Relaxed crystal structures

Ti2Ta2PtC3 (P63/mmc), relaxed in r2SCAN:
{"group": "P6_3/mmc", "cell": {"a": 3.113, "c": 23.28}, "sites": [["Ti", "4f", "1/3", "2/3", 0.0511], ["Ta", "4e", 0, 0, 0.1574], ["Pt", "2c", "1/3", "2/3", 0.25], ["C", "2a", 0, 0, 0], ["C", "4f", "2/3", "1/3", 0.1082]]}

PtZr4N3 (P63/mmc), relaxed in r2SCAN:
{"group": "P6_3/mmc", "cell": {"a": 3.263, "c": 24.176}, "sites": [["Zr", "4f", "1/3", "2/3", 0.0555], ["Zr", "4e", 0, 0, 0.1627], ["Pt", "2c", "1/3", "2/3", 0.25], ["N", "2a", 0, 0, 0], ["N", "4f", "2/3", "1/3", 0.109]]}
